Relaxed structures from a DFT study of the aqueous cleavage of the Si-O bond of Si(OH)-O at a corner of the cube Si8O12, whose other corners bear H (a cluster model of SiO2) by F⁻; 3 further explicit waters

They can include metastable forms and fragments. Learned potentials proposed many of the starting structures.

The reactants' complex (1 F, 14 H, 16 O and 8 Si atoms, charge -1, singlet), relaxed in B3LYP-D4 in a continuum of water:
39
pbc="F F F"
O 0.928 -2.206 -2.601
Si 0.501 -1.486 -1.209
O 1.676 -0.41 -0.806
Si 2.204 0.492 0.459
O 1.284 1.826 0.673
Si -0.268 2.258 0.94
O -0.78 1.916 2.45
Si -0.922 0.665 3.495
O 0.496 -0.105 3.752
Si 1.566 -1.102 3.024
O 2.406 -0.364 1.832
O 0.874 -2.491 2.514
Si -0.137 -3.067 1.368
O -1.685 -2.615 1.629
Si -2.627 -1.298 1.839
O -2.125 -0.358 3.077
O -2.827 -0.446 0.457
Si -1.975 0.289 -0.723
O -1.274 1.695 -0.233
O -0.911 -0.705 -1.456
O 0.376 -2.7 -0.138
F -0.215 -0.367 1.148
O -0.514 3.063 -2.684
O 1 -0.606 -4.765
O 1.698 1.475 -3.156
H 1.79 0.919 -2.363
H 3.534 0.972 0.072
H -0.311 3.718 0.814
H -1.31 1.252 4.782
H 2.545 -1.476 4.049
H -0.104 -4.528 1.476
H -3.955 -1.795 2.21
H -2.945 0.68 -1.751
H -0.303 3.995 -2.521
H -0.883 2.738 -1.841
H 1.218 0.232 -4.28
H 0.114 -0.464 -5.133
H 0.924 2.059 -2.968
H 0.941 -1.656 -3.429

The products' complex (1 F, 14 H, 16 O and 8 Si atoms, charge -1, singlet), relaxed in B3LYP-D4 in a continuum of water:
39
pbc="F F F"
O -0.892 1.392 2.018
Si -1.816 0.765 0.907
O -1.944 1.658 -0.456
Si -1.455 1.887 -1.989
O -1.834 0.575 -2.884
Si -1.631 -1.01 -3.2
O -0.088 -1.27 -3.664
Si 1.502 -1.235 -3.302
O 1.91 0.27 -2.827
Si 1.66 1.512 -1.796
O 0.161 2.106 -2.025
O 1.776 0.974 -0.269
Si 2.287 -0.001 0.939
O 2.145 -1.558 0.451
Si 1.555 -2.71 -0.529
O 1.797 -2.279 -2.086
O -0.048 -2.892 -0.274
Si -1.503 -2.158 -0.298
O -1.935 -1.874 -1.849
O -1.363 -0.743 0.482
O 1.403 0.278 2.268
F -3.343 0.627 1.428
O -1.558 0.623 4.516
O 0.339 3.737 1.447
O 0 -1.652 3.854
H -0.122 2.883 1.65
H -2.119 3.063 -2.548
H -2.541 -1.424 -4.264
H 2.282 -1.613 -4.477
H 2.639 2.565 -2.063
H 3.705 0.238 1.234
H 2.23 -3.98 -0.268
H -2.496 -3.032 0.324
H -1.098 1.183 5.158
H 0.49 0.73 2.175
H 0.607 -1.153 3.272
H 1.214 3.469 1.132
H -1.319 0.995 3.625
H -0.595 -0.946 4.189

An intermediate (1 F, 14 H, 16 O and 8 Si atoms, charge -1, singlet), relaxed in B3LYP-D4 in a continuum of water:
39
pbc="F F F"
O 1.026 -1.711 -2.298
Si 0.381 -1.068 -0.861
O 1.68 -0.09 -0.474
Si 1.866 0.954 0.777
O 0.767 2.164 0.705
Si -0.819 2.542 0.805
O -1.41 2.112 2.263
Si -1.734 0.905 3.307
O -0.355 0.154 3.74
Si 0.943 -0.706 3.253
O 1.843 0.178 2.216
O 0.465 -2.131 2.618
Si -0.394 -2.845 1.42
O -1.98 -2.443 1.487
Si -3.06 -1.221 1.43
O -2.768 -0.159 2.635
O -3.071 -0.449 -0.007
Si -2.187 0.447 -1.057
O -1.703 1.86 -0.385
O -0.924 -0.408 -1.637
O 0.241 -2.508 -0.047
F -0.408 -0.308 0.725
O 0.495 2.419 -3.222
O 3.689 0.331 -2.48
O 1.476 0.052 -4.281
H 1.241 -0.662 -3.63
H 3.19 1.563 0.636
H -0.938 3.994 0.672
H -2.356 1.472 4.503
H 1.769 -0.994 4.426
H -0.304 -4.292 1.627
H -4.391 -1.793 1.638
H -3.059 0.78 -2.185
H 0.814 1.577 -3.622
H 0.747 2.349 -2.29
H 3.039 0.139 -1.775
H 3.145 0.297 -3.289
H 1.208 -0.275 -5.152
H 1.837 -2.228 -2.189

A reactant or product on its own (1 F, 9 H, 13 O and 8 Si atoms, singlet), relaxed in B3LYP-D4 in a continuum of water:
31
pbc="F F F"
O 3.065 0.455 1.433
Si 2.003 -0.714 1.897
O 1.887 -1.868 0.756
Si 1.063 -2.588 -0.454
O -0.476 -2.836 0.024
Si -1.918 -2.231 0.482
O -1.696 -1.228 1.751
Si -1.01 0.123 2.351
O 0.592 0.079 2.041
O -1.63 1.429 1.605
Si -1.851 2.252 0.215
O -2.523 1.265 -0.894
Si -2.455 -0.111 -1.767
O -2.561 -1.387 -0.757
O -1.025 -0.169 -2.55
Si 0.602 -0.238 -2.488
O 1.067 -1.618 -1.764
O 1.149 1.01 -1.59
Si 1.08 2.471 -0.909
O 2.24 2.681 0.185
F 1.332 3.578 -2.04
O -0.402 2.761 -0.333
H 3.984 0.223 1.223
H 2.412 -1.335 3.16
H 1.693 -3.862 -0.786
H -2.816 -3.319 0.86
H -1.27 0.212 3.786
H -2.719 3.401 0.452
H -3.553 -0.146 -2.729
H 1.151 -0.183 -3.841
H 2.586 1.895 0.68
